Relaxed structures from a DFT study of the gas-phase ligand exchange AlCl3 + Al(C2H5)3 → Al(C2H5)Cl2 + Al(C2H5)2Cl

They can include metastable forms and fragments. Learned potentials proposed many of the starting structures.

A free molecule (1 Al, 6 C and 15 H atoms, singlet), relaxed in ωB97X-D3(BJ):
22
pbc="F F F"
Al 0 0.001 0.001
C 1.6 0.123 1.128
H 1.275 0.264 2.177
H 2.097 -0.867 1.133
C 2.601 1.217 0.73
H 3.485 1.25 1.39
H 2.139 2.218 0.758
H 2.971 1.074 -0.299
C -0.234 1.232 -1.508
H 0.653 1.148 -2.166
H -0.181 2.268 -1.12
C -1.521 1.035 -2.323
H -2.42 1.156 -1.696
H -1.611 1.75 -3.16
H -1.576 0.022 -2.755
C -1.368 -1.352 0.383
H -2.339 -0.836 0.515
H -1.514 -1.965 -0.528
C -1.078 -2.256 1.59
H -1.873 -3 1.768
H -0.135 -2.813 1.462
H -0.97 -1.67 2.519

A free molecule (1 Al, 2 C, 2 Cl and 5 H atoms, singlet), relaxed in ωB97X-D3(BJ):
10
pbc="F F F"
Al 0.192 1.563 0.315
C -0.628 -0.184 0.231
H -0.905 -0.47 1.263
H -1.594 -0.072 -0.295
C 0.232 -1.272 -0.428
H -0.285 -2.245 -0.45
H 1.184 -1.416 0.106
H 0.489 -1.011 -1.467
Cl 2.101 1.916 -0.457
Cl -0.787 3.191 1.181

A free molecule (1 Al, 4 C, 1 Cl and 10 H atoms, singlet), relaxed in ωB97X-D3(BJ):
16
pbc="F F F"
Al -0.05 0.259 0.023
C -0.174 -0.519 -1.757
H -0.86 -1.386 -1.697
H 0.81 -0.968 -1.993
C -0.61 0.435 -2.878
H 0.083 1.287 -2.974
H -1.604 0.865 -2.678
H -0.656 -0.066 -3.859
C 0.431 -0.704 1.644
H -0.284 -1.541 1.759
H 1.403 -1.2 1.463
C 0.486 0.133 2.931
H 0.76 -0.472 3.811
H -0.485 0.607 3.145
H 1.22 0.95 2.849
Cl -0.47 2.322 0.21

The products' complex (2 Al, 6 C, 3 Cl and 15 H atoms, singlet), relaxed in ωB97X-D3(BJ):
26
pbc="F F F"
Al -2.067 0.054 -0.003
Cl -1.102 -1.507 -1.326
Cl -0.34 1.495 -0.289
Cl -3.742 0.836 -0.996
Al 0.881 -0.347 -0.974
C -2.098 -0.523 1.841
H -2.904 -1.268 1.971
H -1.156 -1.06 2.056
C -2.284 0.641 2.827
H -3.227 1.181 2.643
H -2.301 0.302 3.876
H -1.468 1.379 2.739
C 1.739 -1.103 0.607
H 1.127 -1.943 0.983
H 2.69 -1.562 0.279
C 2.011 -0.106 1.746
H 2.618 0.75 1.406
H 1.074 0.311 2.149
H 2.55 -0.571 2.588
C 1.635 0.056 -2.718
H 2.495 0.736 -2.57
H 2.075 -0.875 -3.123
C 0.649 0.66 -3.729
H 1.123 0.87 -4.702
H 0.224 1.609 -3.362
H -0.2 -0.016 -3.918

An intermediate (2 Al, 6 C, 3 Cl and 15 H atoms, singlet), relaxed in ωB97X-D3(BJ):
26
pbc="F F F"
Al 0.339 2.03 0.038
Cl 0.845 2.914 1.875
Cl 0.689 3.156 -1.701
Cl -1.861 1.588 0.173
Al -0.884 -0.48 0.02
C 1.202 0.205 -0.314
H 1.123 -0.826 0.091
H 1.225 0.097 -1.409
C 2.608 0.657 0.17
H 3.379 -0.024 -0.219
H 2.867 1.667 -0.189
H 2.672 0.673 1.266
C -1.329 -1.219 -1.725
H -0.623 -2.044 -1.941
H -2.316 -1.709 -1.635
C -1.35 -0.221 -2.892
H -2.09 0.578 -2.727
H -0.378 0.281 -3.028
H -1.599 -0.704 -3.851
C -1.003 -1.326 1.766
H -2.07 -1.51 1.99
H -0.548 -2.333 1.701
C -0.357 -0.527 2.908
H -0.436 -1.042 3.88
H -0.822 0.465 3.025
H 0.716 -0.347 2.727

The reactants' complex (2 Al, 6 C, 3 Cl and 15 H atoms, singlet), relaxed in ωB97X-D3(BJ):
26
pbc="F F F"
Al 1.124 2.639 0.049
Cl 1.841 3.916 1.532
Cl 1.376 3.187 -1.944
Cl -0.802 1.79 0.474
Al -0.218 -0.612 -0.005
C 1.585 -0.131 -0.706
H 2.148 -1.056 -0.911
H 1.478 0.365 -1.683
C 2.407 0.746 0.253
H 3.2 0.202 0.786
H 2.982 1.57 -0.23
H 1.844 1.12 1.15
C -1.614 -1.035 -1.313
H -1.632 -2.127 -1.493
H -2.6 -0.806 -0.866
C -1.454 -0.288 -2.646
H -1.419 0.806 -2.499
H -0.515 -0.565 -3.154
H -2.275 -0.491 -3.354
C -0.259 -1.271 1.844
H 0.133 -2.307 1.853
H 0.446 -0.696 2.475
C -1.66 -1.247 2.476
H -1.674 -1.634 3.509
H -2.374 -1.852 1.893
H -2.07 -0.223 2.511
